Relaxed point defects in Mg2TeO5 (C2/c)

Each is one defect in a periodic cell, named by the atoms that it adds and removes. Nearby atoms may have rearranged, and its site needn't be the most stable one. Unless it was free, the lattice is the bulk crystal's, which may come from another functional.

O in place of one Te atom (Mg24O61Te11, charge -2, atomic moments summing to 1.7 μB), loosely relaxed in r2SCAN:
96
Lattice="-10.3604 0 -0.0092 -2.4435 7.7293 -6.6451 -2.4435 -7.7293 -6.6451" pbc="T T T"
O -13.481 0.817 -12.55
Mg -9.283 -0.1 -11.729
Mg -12.163 -0.133 -11.554
O -10.73 1.638 -11.621
O -5.61 -1.163 -11.395
O -12.868 -1.843 -10.904
O -7.702 0.678 -10.894
O -10.476 -0.958 -10.25
O -5.326 1.578 -10.339
O -5.35 -3.54 -10.24
Te -11.426 -2.59 -9.973
Te -6.228 -0.106 -9.985
Te -11.454 2.558 -9.968
O -12.33 0.89 -9.671
O -7.091 3.493 -9.643
O -7.243 -1.683 -9.544
O -10.008 -3.332 -8.994
O -9.969 1.857 -9.038
O -4.738 4.525 -8.965
O -4.821 -0.725 -8.888
Mg -5.445 2.665 -8.46
Mg -10.706 -5.153 -8.431
Mg -5.521 -2.52 -8.379
Mg -10.669 0.087 -8.413
Mg -10.633 5.254 -8.403
Mg -3.154 -5.161 -8.332
O -6.922 -4.239 -8.273
O -12.117 -1.673 -8.305
O -6.941 0.909 -8.318
O -12.108 3.455 -8.322
Mg -8.424 -2.509 -8.16
Mg -3.192 0.063 -8.183
Mg -8.338 2.62 -8.225
Mg -3.109 5.504 -8.011
O -9.05 -5.841 -7.614
O -3.897 -3.36 -7.614
O -9.099 -0.727 -7.568
O -3.889 1.844 -7.621
O -9.002 4.415 -7.644
O -11.909 0.923 -6.955
O -11.79 5.835 -6.969
O -6.709 -6.785 -6.921
O -11.925 -4.287 -6.95
O -6.703 -1.668 -6.892
O -6.644 3.503 -6.946
Te -2.457 -2.634 -6.654
Te -2.457 2.594 -6.654
Te -7.577 5.136 -6.656
O -3.286 -7.432 -6.559
Te -7.623 -5.143 -6.624
Te -7.621 -0.012 -6.643
O -3.651 -6.07 -6.534
O -8.52 1.658 -6.4
O -3.421 4.202 -6.36
O -8.497 6.776 -6.358
O -8.556 -3.51 -6.324
O -3.361 -0.979 -6.341
O -11.368 -1.909 -5.71
O -6.144 0.713 -5.724
O -11.393 3.293 -5.674
O -6.137 5.861 -5.694
O -6.183 -4.423 -5.641
Mg -12.012 -5.415 -5.188
Mg -12.031 -0.105 -5.129
Mg -6.845 2.478 -5.121
Mg -12.065 5.202 -5.139
O -3.142 -3.528 -4.977
Mg -6.889 -2.63 -5.047
O -8.294 -0.924 -4.991
O -3.188 1.637 -5.013
O -8.283 4.231 -5.009
Mg -4.573 -0.1 -4.891
Mg -9.739 2.499 -4.937
Mg -4.591 -5.266 -4.814
Mg -9.775 -2.647 -4.819
Mg -4.542 5.082 -4.808
O -10.42 0.716 -4.429
O -10.462 -4.48 -4.296
O -5.239 -1.879 -4.247
O -5.293 3.305 -4.249
O -8.016 1.662 -3.728
O -8.113 -3.502 -3.609
O -2.881 -0.903 -3.623
Te -3.758 -2.57 -3.313
Te -9.037 0.084 -3.295
Te -3.831 2.572 -3.338
O -9.92 3.523 -3.1
O -9.979 -1.572 -3.048
O -4.758 0.924 -3.022
O -7.548 -0.71 -2.424
O -2.375 1.827 -2.439
O -9.665 1.103 -1.873
Mg -3.175 0.143 -1.807
O -4.463 -1.63 -1.664
Mg -6.016 0.09 -1.542
O -1.592 -0.458 -0.817

O in place of one Te atom (Mg24O61Te11, charge -4), loosely relaxed in r2SCAN:
96
Lattice="-10.3604 0 -0.0092 -2.4435 7.7293 -6.6451 -2.4435 -7.7293 -6.6451" pbc="T T T"
Mg -12.934 -0.582 -12.616
Mg -9.433 -0.09 -11.674
O -10.595 1.728 -11.619
O -5.555 -1.211 -11.377
O -12.837 -1.775 -10.974
O -7.725 0.663 -10.888
O -5.313 1.561 -10.354
O -10.337 -1.072 -10.116
Te -11.465 -2.588 -9.967
Te -6.231 -0.125 -10.02
Te -11.435 2.533 -10.009
O -12.296 0.927 -9.605
O -7.066 3.49 -9.646
O -7.246 -1.702 -9.543
O -9.939 1.85 -9.057
O -10.154 -3.454 -8.914
O -4.845 -0.708 -8.871
O -4.727 4.54 -8.935
Mg -5.434 2.672 -8.476
Mg -5.548 -2.508 -8.378
Mg -10.677 0.089 -8.439
Mg -10.648 5.202 -8.419
Mg -3.138 -5.119 -8.315
O -6.808 -4.217 -8.278
O -12.18 -1.638 -8.305
O -6.945 0.899 -8.324
O -12.039 3.448 -8.303
Mg -8.537 -2.538 -8.231
Mg -3.181 0.074 -8.238
Mg -8.326 2.6 -8.248
O -8.806 -5.791 -7.824
Mg -10.681 -5.398 -7.8
Mg -2.981 5.648 -7.84
O -8.974 4.398 -7.675
O -3.924 -3.299 -7.603
O -3.88 1.852 -7.642
O -9.106 -0.741 -7.543
O -6.645 -6.791 -6.893
O -11.983 -4.209 -6.907
O -6.685 -1.651 -6.869
O -11.899 0.91 -6.948
O -6.62 3.498 -6.935
O -11.614 5.852 -6.867
Te -12.792 2.589 -6.699
Te -7.573 5.125 -6.653
Te -7.541 -5.13 -6.633
Te -2.486 -2.579 -6.641
Te -7.622 -0.014 -6.637
O -3.686 -5.916 -6.545
O -3.38 -7.329 -6.391
O -8.562 -3.53 -6.365
O -8.526 1.654 -6.413
O -3.382 4.203 -6.353
O -8.522 6.758 -6.409
O -3.386 -0.927 -6.33
O -10.762 -6.495 -6.132
O -6.126 -4.347 -5.668
O -11.374 -1.867 -5.704
O -6.147 0.727 -5.718
O -11.379 3.221 -5.66
O -6.172 5.87 -5.663
Mg -11.941 -5.438 -5.171
Mg -12.042 -0.071 -5.121
Mg -6.848 2.49 -5.091
Mg -12.04 5.056 -5.08
O -3.145 -3.473 -4.956
Mg -6.874 -2.613 -5.034
O -8.277 -0.938 -4.965
O -3.193 1.646 -5.035
O -8.284 4.214 -5.017
Mg -4.578 -5.273 -4.855
Mg -4.569 -0.086 -4.891
Mg -9.724 2.477 -4.892
Mg -9.773 -2.628 -4.797
Mg -4.542 5.084 -4.828
O -10.415 0.68 -4.421
O -10.474 -4.411 -4.214
O -5.235 -1.851 -4.205
O -5.281 3.308 -4.23
O -8.044 1.644 -3.767
O -8.089 -3.501 -3.622
O -2.852 -0.897 -3.614
O -2.887 4.188 -3.61
Te -3.731 -2.557 -3.299
Te -9.022 0.102 -3.27
Te -3.797 2.571 -3.34
O -10.106 3.606 -3.199
O -4.696 0.905 -3.052
O -9.922 -1.577 -2.983
O -2.325 1.822 -2.481
O -7.528 -0.68 -2.361
O -9.693 1.098 -1.865
Mg -3.073 0.149 -1.766
O -4.446 -1.627 -1.655
Mg -5.893 0.08 -1.598
O -1.583 -0.463 -0.742

O in place of one Te atom (Mg24O61Te11, charge +3, atomic moments summing to 0.9 μB), loosely relaxed in r2SCAN:
96
Lattice="-10.3604 0 -0.0092 -2.4435 7.7293 -6.6451 -2.4435 -7.7293 -6.6451" pbc="T T T"
Mg -9.255 -0.081 -11.75
O -10.727 1.608 -11.621
O -5.587 -1.02 -11.513
Mg -11.967 -0.124 -11.39
O -12.85 -1.823 -10.897
O -7.679 0.721 -10.943
O -5.335 1.653 -10.382
O -5.324 -3.497 -10.205
O -10.471 -0.939 -10.227
Te -6.22 -0.016 -9.997
Te -11.377 2.556 -9.978
Te -11.404 -2.582 -9.946
O -12.355 0.938 -9.69
O -7.188 -1.618 -9.621
O -7.187 3.536 -9.605
O -4.797 4.429 -9.05
O -9.994 -3.311 -8.963
O -4.778 -0.666 -8.989
O -9.944 1.838 -9.017
Mg -10.532 5.12 -8.59
Mg -10.668 -5.051 -8.359
Mg -3.316 -4.892 -8.367
Mg -5.532 -2.44 -8.403
Mg -10.642 0.085 -8.364
Mg -5.498 2.675 -8.361
O -6.984 -4.245 -8.326
O -12.112 -1.676 -8.282
O -6.905 0.964 -8.335
O -12.023 3.541 -8.324
Mg -3.194 5.21 -8.281
Mg -8.385 -2.495 -8.205
Mg -3.185 0.141 -8.157
Mg -8.376 2.657 -8.146
O -3.955 -3.241 -7.581
O -9.048 -0.717 -7.595
O -3.832 1.963 -7.593
O -9.133 -5.916 -7.522
O -9.066 4.427 -7.547
O -6.746 -6.812 -6.976
O -11.572 6.451 -6.977
O -12.078 -4.36 -6.885
O -6.679 -1.633 -6.935
O -11.841 0.97 -6.913
O -6.693 3.514 -6.912
O -3.391 -7.6 -6.694
Te -7.635 -5.16 -6.663
Te -7.586 0.015 -6.689
O -3.912 -6.417 -6.557
Te -2.488 -2.568 -6.632
Te -12.731 2.639 -6.635
Te -7.611 5.151 -6.614
O -8.543 -3.519 -6.381
O -3.179 4.39 -6.385
O -3.334 -0.899 -6.325
O -8.54 1.626 -6.327
O -8.535 6.794 -6.318
O -6.166 -4.453 -5.737
O -11.371 -1.935 -5.667
O -6.167 0.732 -5.704
O -11.303 3.355 -5.651
O -6.136 5.894 -5.717
Mg -6.821 -2.668 -5.146
Mg -12.019 -0.09 -5.065
Mg -6.843 2.5 -5.074
O -3.204 -3.498 -4.967
O -8.317 -0.967 -5.026
O -3.108 1.707 -4.99
Mg -12.115 -4.922 -4.856
Mg -9.705 -2.691 -4.935
Mg -4.578 -0.072 -4.901
Mg -9.738 2.47 -4.859
O -8.276 4.224 -4.946
Mg -12.054 5.104 -4.939
Mg -4.542 5.12 -4.876
Mg -4.695 -5.168 -4.708
O -10.378 -4.45 -4.292
O -5.267 -1.84 -4.269
O -5.244 3.346 -4.319
O -10.431 0.707 -4.097
O -8.008 -3.555 -3.695
O -2.878 -0.925 -3.582
O -8.05 1.612 -3.567
Te -8.875 -0.086 -3.397
Te -3.843 -2.545 -3.292
Te -3.836 2.602 -3.347
O -4.761 0.955 -3.06
O -9.839 -1.684 -2.979
O -9.893 3.497 -3.022
O -7.43 -0.817 -2.46
O -2.379 1.85 -2.404
Mg -3.221 0.147 -1.861
O -4.504 -1.631 -1.648
Mg -5.949 0.08 -1.546
O -9.34 0.749 -1.425
O -1.644 -0.676 -0.871
O -8.885 0.002 -0.281

O in place of one Te atom (Mg24O61Te11, charge +1, atomic moments summing to 0.9 μB), loosely relaxed in r2SCAN:
96
Lattice="-10.3604 0 -0.0092 -2.4435 7.7293 -6.6451 -2.4435 -7.7293 -6.6451" pbc="T T T"
Mg -9.241 -0.095 -11.731
O -10.75 1.61 -11.619
O -5.575 -1.096 -11.433
Mg -11.995 -0.139 -11.447
O -12.859 -1.832 -10.911
O -7.68 0.697 -10.901
O -5.3 1.615 -10.364
O -5.332 -3.509 -10.216
O -10.484 -0.949 -10.243
Te -11.419 -2.594 -9.959
Te -6.207 -0.075 -9.997
Te -11.42 2.554 -9.961
O -12.371 0.914 -9.703
O -7.211 -1.652 -9.561
O -7.114 3.512 -9.629
O -9.995 -3.317 -8.983
O -9.964 1.837 -9.027
O -4.752 4.505 -8.975
O -4.802 -0.673 -8.897
Mg -10.588 5.166 -8.486
Mg -10.669 -5.082 -8.401
Mg -5.531 -2.462 -8.385
Mg -10.65 0.081 -8.378
Mg -5.467 2.677 -8.408
Mg -3.295 -4.972 -8.317
O -6.978 -4.248 -8.3
O -12.108 -1.668 -8.295
O -6.919 0.953 -8.32
O -12.049 3.52 -8.319
Mg -8.398 -2.496 -8.18
Mg -3.196 0.126 -8.154
Mg -8.353 2.63 -8.186
Mg -3.169 5.442 -8.127
O -3.928 -3.269 -7.568
O -9.068 -0.718 -7.585
O -3.849 1.931 -7.594
O -9.029 4.408 -7.594
O -9.13 -5.915 -7.529
O -11.703 6.241 -7.047
O -6.734 -6.804 -6.944
O -11.984 -4.316 -6.913
O -6.697 -1.653 -6.896
O -11.851 0.969 -6.922
O -6.67 3.503 -6.921
Te -7.641 -5.162 -6.651
Te -7.593 0.01 -6.686
O -3.376 -7.406 -6.609
O -3.742 -6.081 -6.571
Te -2.455 -2.574 -6.64
Te -12.757 2.639 -6.649
Te -7.592 5.137 -6.633
O -8.569 -3.528 -6.359
O -3.252 4.347 -6.371
O -3.327 -0.916 -6.324
O -8.537 1.636 -6.341
O -8.524 6.776 -6.339
O -6.198 -4.443 -5.679
O -11.349 -1.895 -5.691
O -6.167 0.716 -5.692
O -11.328 3.364 -5.673
O -6.138 5.873 -5.705
Mg -6.844 -2.648 -5.083
Mg -12.009 -0.073 -5.066
Mg -6.847 2.486 -5.084
Mg -12.087 5.192 -5.055
Mg -12.122 -5.052 -4.982
O -3.126 -3.506 -4.96
O -8.334 -0.941 -5.023
O -3.13 1.697 -5.002
O -8.291 4.217 -4.966
Mg -9.736 -2.682 -4.885
Mg -4.57 -0.08 -4.894
Mg -9.746 2.482 -4.882
Mg -4.661 -5.229 -4.769
Mg -4.534 5.127 -4.825
O -10.423 -4.48 -4.304
O -5.221 -1.872 -4.276
O -5.263 3.339 -4.301
O -10.425 0.736 -4.133
O -8.063 -3.54 -3.658
O -2.869 -0.902 -3.589
O -8.033 1.629 -3.601
Te -8.891 -0.055 -3.357
Te -3.785 -2.551 -3.287
Te -3.838 2.602 -3.344
O -4.771 0.953 -3.051
O -9.885 -1.657 -3.025
O -9.903 3.49 -3.025
O -7.404 -0.844 -2.533
O -2.39 1.854 -2.426
Mg -3.223 0.171 -1.848
O -4.487 -1.628 -1.653
Mg -5.983 0.067 -1.546
O -9.384 0.711 -1.519
O -1.61 -0.445 -0.866
O -8.814 -0.146 -0.367

O in place of one Te atom (Mg24O61Te11, charge -1, atomic moments summing to 2.5 μB), loosely relaxed in r2SCAN:
96
Lattice="-10.3604 0 -0.0092 -2.4435 7.7293 -6.6451 -2.4435 -7.7293 -6.6451" pbc="T T T"
O -13.68 0.652 -12.358
Mg -9.27 -0.092 -11.732
O -10.728 1.636 -11.612
Mg -12.104 -0.102 -11.516
O -5.622 -1.115 -11.44
O -12.858 -1.827 -10.907
O -7.699 0.692 -10.899
O -10.475 -0.937 -10.253
O -5.318 1.59 -10.344
O -5.351 -3.523 -10.229
Te -11.416 -2.576 -9.982
Te -6.228 -0.091 -9.988
Te -11.439 2.566 -9.96
O -12.333 0.909 -9.663
O -7.234 -1.671 -9.559
O -7.106 3.497 -9.646
O -9.996 -3.316 -9.002
O -9.965 1.86 -9.028
O -4.755 4.507 -8.981
O -4.809 -0.724 -8.914
Mg -10.694 -5.122 -8.465
Mg -5.453 2.659 -8.451
Mg -10.606 5.213 -8.465
Mg -5.512 -2.511 -8.371
Mg -10.662 0.092 -8.4
Mg -3.146 -5.155 -8.348
O -6.958 -4.248 -8.288
O -12.11 -1.679 -8.305
O -6.932 0.915 -8.32
O -12.09 3.482 -8.316
Mg -8.413 -2.498 -8.165
Mg -3.191 0.072 -8.18
Mg -8.336 2.622 -8.217
Mg -3.152 5.419 -8.101
O -9.107 -5.875 -7.552
O -3.89 -3.37 -7.614
O -9.093 -0.723 -7.564
O -3.876 1.864 -7.612
O -9.009 4.413 -7.637
O -11.809 5.769 -6.979
O -6.729 -6.791 -6.939
O -11.935 -4.312 -6.941
O -6.703 -1.664 -6.899
O -11.895 0.934 -6.942
O -6.646 3.512 -6.947
O -3.274 -7.475 -6.67
Te -2.454 -2.635 -6.652
Te -12.798 2.603 -6.655
Te -7.585 5.143 -6.657
O -3.694 -6.162 -6.554
Te -7.638 -5.147 -6.627
Te -7.618 -0.009 -6.639
O -8.518 1.659 -6.392
O -3.378 4.24 -6.367
O -8.512 6.781 -6.36
O -8.56 -3.511 -6.332
O -3.357 -0.979 -6.35
O -6.181 -4.433 -5.666
O -11.363 -1.915 -5.71
O -6.14 0.718 -5.728
O -11.379 3.324 -5.671
O -6.136 5.877 -5.713
Mg -11.978 -5.356 -5.139
Mg -6.879 -2.639 -5.07
Mg -12.02 -0.108 -5.122
Mg -6.84 2.483 -5.124
Mg -12.077 5.199 -5.057
O -3.139 -3.544 -4.979
O -8.293 -0.916 -4.979
O -3.172 1.652 -5.009
O -8.277 4.239 -5.007
Mg -4.569 -0.098 -4.903
Mg -9.733 2.504 -4.941
Mg -4.604 -5.253 -4.802
Mg -9.756 -2.634 -4.83
Mg -4.551 5.099 -4.816
O -10.428 0.734 -4.379
O -10.442 -4.449 -4.275
O -5.243 -1.877 -4.262
O -5.28 3.315 -4.272
O -8.006 1.66 -3.715
O -8.088 -3.507 -3.628
O -2.882 -0.908 -3.625
Te -3.773 -2.571 -3.326
Te -9.024 0.083 -3.284
Te -3.835 2.582 -3.339
O -9.901 3.525 -3.097
O -9.969 -1.577 -3.032
O -4.769 0.934 -3.033
O -7.555 -0.72 -2.389
O -2.382 1.831 -2.431
Mg -3.209 0.145 -1.837
O -9.623 1.088 -1.821
O -4.473 -1.632 -1.673
Mg -6.008 0.09 -1.547
O -1.618 -0.513 -0.846

O in place of one Te atom (Mg24O61Te11, charge -3, atomic moments summing to 0.8 μB), loosely relaxed in r2SCAN:
96
Lattice="-10.3604 0 -0.0092 -2.4435 7.7293 -6.6451 -2.4435 -7.7293 -6.6451" pbc="T T T"
Mg -12.911 -0.639 -12.63
Mg -9.43 -0.085 -11.669
O -10.644 1.712 -11.632
O -5.585 -1.186 -11.393
O -12.846 -1.778 -10.979
O -7.721 0.663 -10.894
O -5.321 1.569 -10.357
O -5.334 -3.539 -10.244
O -10.337 -1.067 -10.113
Te -11.464 -2.578 -9.977
Te -6.238 -0.121 -10.005
Te -11.427 2.534 -9.995
O -12.298 0.928 -9.617
O -7.053 3.499 -9.626
O -7.244 -1.702 -9.531
O -9.93 1.853 -9.054
O -10.148 -3.444 -8.918
O -4.838 -0.714 -8.883
O -4.704 4.539 -8.923
Mg -5.435 2.672 -8.452
Mg -5.555 -2.507 -8.369
Mg -10.668 0.092 -8.43
Mg -10.644 5.201 -8.419
Mg -3.154 -5.095 -8.341
O -6.837 -4.234 -8.278
O -12.186 -1.647 -8.312
O -6.94 0.903 -8.319
O -12.064 3.458 -8.311
Mg -8.536 -2.529 -8.223
Mg -3.179 0.073 -8.243
Mg -8.323 2.606 -8.228
Mg -10.692 -5.304 -7.98
Mg -2.985 5.561 -7.88
O -8.867 -5.842 -7.725
O -8.965 4.41 -7.668
O -3.934 -3.31 -7.588
O -3.88 1.843 -7.636
O -9.102 -0.738 -7.531
O -6.63 -6.788 -6.89
O -11.997 -4.234 -6.925
O -6.673 -1.648 -6.857
O -11.895 0.908 -6.95
O -6.616 3.503 -6.922
O -11.633 5.849 -6.877
Te -12.796 2.581 -6.691
Te -7.56 5.134 -6.651
Te -7.538 -5.135 -6.628
Te -2.486 -2.584 -6.646
Te -7.615 -0.015 -6.63
O -3.717 -5.953 -6.548
O -3.317 -7.31 -6.442
O -8.549 -3.53 -6.365
O -8.518 1.656 -6.398
O -8.514 6.769 -6.41
O -3.377 -0.934 -6.323
O -3.387 4.196 -6.344
O -10.947 -6.551 -6.193
O -11.366 -1.887 -5.718
O -6.146 0.731 -5.707
O -11.381 3.225 -5.663
O -6.154 5.89 -5.676
O -6.126 -4.362 -5.649
Mg -11.981 -5.35 -5.138
Mg -12.03 -0.084 -5.126
Mg -6.849 2.489 -5.081
Mg -12.066 5.057 -5.085
Mg -6.859 -2.613 -5.027
O -8.269 -0.933 -4.952
O -3.191 1.642 -5.029
O -8.273 4.228 -5.013
O -3.12 -3.495 -4.946
Mg -4.566 -0.085 -4.893
Mg -9.727 2.479 -4.898
Mg -4.589 -5.264 -4.805
Mg -9.756 -2.627 -4.811
Mg -4.551 5.084 -4.811
O -10.408 0.681 -4.422
O -10.446 -4.436 -4.266
O -5.213 -1.857 -4.202
O -5.284 3.308 -4.223
O -8.039 1.653 -3.731
O -8.086 -3.503 -3.619
O -2.828 -0.897 -3.599
Te -3.71 -2.554 -3.289
Te -9.027 0.094 -3.268
Te -3.799 2.569 -3.342
O -10.087 3.605 -3.195
O -9.929 -1.582 -2.99
O -4.7 0.906 -3.043
O -2.329 1.824 -2.475
O -7.54 -0.677 -2.34
O -9.704 1.115 -1.872
Mg -3.073 0.149 -1.767
O -4.424 -1.62 -1.65
Mg -5.889 0.075 -1.61
O -1.479 -0.408 -0.771

Mg in place of one O atom (Mg25O59Te12, charge +2), loosely relaxed in r2SCAN:
96
Lattice="-10.3604 0 -0.0092 -2.4435 7.7293 -6.6451 -2.4435 -7.7293 -6.6451" pbc="T T T"
Te -4.956 0 -13.256
O -13.875 0.777 -12.235
O -5.599 -0.991 -11.677
Mg -9.322 -0.051 -11.682
O -10.889 1.705 -11.698
Mg -12.261 -0.143 -11.495
O -12.987 -1.838 -10.853
O -7.752 0.794 -10.945
O -10.636 -0.863 -10.26
Te -11.509 -2.551 -9.966
Te -6.18 0.128 -9.982
Te -11.35 2.599 -9.975
Mg -3.944 2.376 -9.876
O -7.245 3.412 -9.787
O -7.136 -1.52 -9.65
O -12.504 1.073 -9.743
O -9.975 -3.266 -9.14
O -4.739 -0.753 -8.978
O -9.967 1.795 -9.048
O -4.822 4.074 -9.001
Mg -10.732 -5.026 -8.677
O -7.042 -4.217 -8.37
Mg -5.487 -2.452 -8.411
Mg -10.638 0.038 -8.362
Mg -10.708 5.277 -8.365
Mg -8.398 -2.442 -8.274
O -12.111 -1.681 -8.267
O -12.092 3.493 -8.338
Mg -3.237 -5.109 -8.233
O -6.948 1.002 -8.222
Mg -8.352 2.657 -8.234
Mg -3.286 5.214 -8.226
Mg -3.147 -0.107 -8.127
O -3.784 1.777 -7.826
O -3.903 -3.348 -7.552
O -9.074 -0.738 -7.567
O -9.11 4.435 -7.635
O -9.252 -5.848 -7.545
Mg -5.497 2.465 -7.452
O -11.827 -4.248 -7.077
O -6.809 -6.779 -6.995
O -11.863 0.891 -6.951
O -6.706 -1.63 -6.873
O -11.9 6.1 -6.915
O -6.854 3.54 -6.817
Te -7.645 -5.108 -6.732
Te -12.765 2.534 -6.689
Te -2.442 -2.677 -6.582
Te -7.635 0.028 -6.642
Te -7.726 5.195 -6.621
O -3.507 4.063 -6.46
O -3.497 -6.139 -6.439
O -8.731 -3.578 -6.399
O -8.65 6.835 -6.386
O -3.33 -0.999 -6.268
O -8.609 1.633 -6.332
Mg -10.532 -5.246 -6.029
O -6.245 -4.371 -5.768
O -6.116 0.872 -5.789
O -11.339 -1.934 -5.687
O -11.398 3.321 -5.708
O -6.28 5.893 -5.644
Mg -4.632 -5.218 -5.055
Mg -12.068 -0.183 -5.05
O -3.185 1.604 -5.068
Mg -12.096 5.096 -5.069
O -3.131 -3.589 -4.962
Mg -6.818 -2.609 -5.036
O -8.288 -0.906 -4.958
Mg -6.987 2.55 -4.993
O -8.449 4.274 -4.993
Mg -4.621 -0.13 -4.887
Mg -9.824 2.471 -4.905
Mg -9.71 -2.575 -4.849
Mg -4.63 5.161 -4.827
O -10.451 -4.393 -4.257
O -5.298 3.305 -4.333
O -5.232 -1.874 -4.217
O -10.494 0.694 -4.248
O -8.107 1.616 -3.657
O -8.052 -3.486 -3.64
O -2.952 4.218 -3.646
O -2.808 -1.111 -3.503
Te -3.849 2.565 -3.394
Te -3.82 -2.714 -3.287
Te -9.033 -0.012 -3.303
O -4.773 0.917 -3.072
O -9.947 3.498 -3.06
O -9.927 -1.671 -3.016
O -7.563 -0.718 -2.385
O -2.417 1.841 -2.427
Mg -3.069 0.048 -1.768
O -4.462 -1.737 -1.621
Mg -5.997 0.107 -1.581
O -9.669 0.923 -1.649
O -1.477 -0.764 -0.969

Mg in place of one O atom (Mg25O59Te12, charge +4), loosely relaxed in r2SCAN:
96
Lattice="-10.3604 0 -0.0092 -2.4435 7.7293 -6.6451 -2.4435 -7.7293 -6.6451" pbc="T T T"
O -13.804 0.762 -12.271
Mg -12.009 -0.009 -11.892
Mg -9.285 -0.126 -11.741
O -10.847 1.687 -11.639
O -5.468 -0.808 -11.521
O -12.972 -1.624 -10.966
O -7.767 0.817 -10.921
Mg -14.12 0.024 -10.464
O -10.576 -0.852 -10.339
O -5.371 -3.435 -10.229
O -5.274 1.597 -10.137
Te -11.497 -2.481 -10.039
Te -11.565 2.596 -9.982
Te -6.418 0.081 -9.882
O -12.483 -4.066 -9.776
O -7.261 -1.578 -9.68
O -12.524 0.931 -9.664
O -10.062 -3.229 -9.096
O -10.119 1.868 -9.035
O -4.941 4.313 -9.004
O -4.85 -0.647 -8.94
Mg -10.609 -5.014 -8.381
Mg -10.755 0.093 -8.431
Mg -10.73 5.237 -8.443
Mg -3.154 -4.996 -8.28
O -7.005 -4.177 -8.293
Mg -5.544 -2.471 -8.333
O -12.215 -1.574 -8.337
O -7.054 1.018 -8.281
O -12.216 3.517 -8.312
Mg -8.478 -2.452 -8.212
Mg -5.482 2.553 -8.233
Mg -3.252 5.223 -8.189
Mg -8.648 2.569 -7.98
Mg -3.22 0.103 -7.881
O -8.998 4.5 -7.804
O -9.053 -5.96 -7.592
O -9.135 -0.662 -7.619
O -3.942 -3.294 -7.522
O -3.926 1.85 -7.429
O -11.914 -4.187 -6.98
O -6.797 3.457 -7.015
O -6.78 -1.617 -6.906
O -11.909 0.956 -6.923
O -11.843 6.126 -6.911
O -6.502 -6.584 -6.761
Te -12.812 -2.545 -6.681
Te -7.594 5.157 -6.728
Te -7.72 -5.064 -6.628
Te -7.723 -0.001 -6.589
Te -2.437 2.622 -6.597
O -8.418 6.857 -6.529
O -3.304 -6.064 -6.39
O -8.757 -3.506 -6.435
O -3.36 4.268 -6.321
O -3.405 -0.945 -6.223
O -8.636 1.632 -6.25
O -11.301 3.353 -5.759
Mg -4.985 -5.578 -5.67
O -11.38 -1.828 -5.722
O -6.251 0.738 -5.683
O -6.161 5.832 -5.726
O -6.329 -4.249 -5.647
Mg -12.195 -5.127 -5.124
Mg -11.987 -0.023 -5.107
O -8.412 4.325 -5.081
Mg -12.054 5.046 -5.097
Mg -6.925 -2.537 -4.972
O -8.392 -0.92 -4.972
Mg -6.915 2.512 -5.031
O -3.134 -3.453 -4.925
Mg -9.819 -2.656 -4.871
Mg -4.608 0.061 -4.906
O -3.076 1.706 -4.92
Mg -4.581 5.056 -4.851
Mg -9.79 2.53 -4.825
O -10.583 -4.412 -4.254
O -5.275 3.28 -4.262
O -5.209 -1.844 -4.18
O -10.492 0.796 -4.192
O -8.196 -3.496 -3.642
O -8.115 1.69 -3.562
O -2.674 -0.808 -3.549
Te -3.616 -2.354 -3.382
Te -9.043 0.027 -3.303
Te -3.811 2.628 -3.283
O -9.988 -1.605 -2.999
O -4.669 0.929 -2.999
O -7.57 -0.752 -2.451
O -2.373 1.957 -2.284
O -4.37 -1.613 -1.705
Mg -5.978 0.064 -1.743
Mg -3.028 0.186 -1.691
O -9.651 0.948 -1.625
O -1.481 -0.731 -0.864
Te -10.343 0.01 -0.032
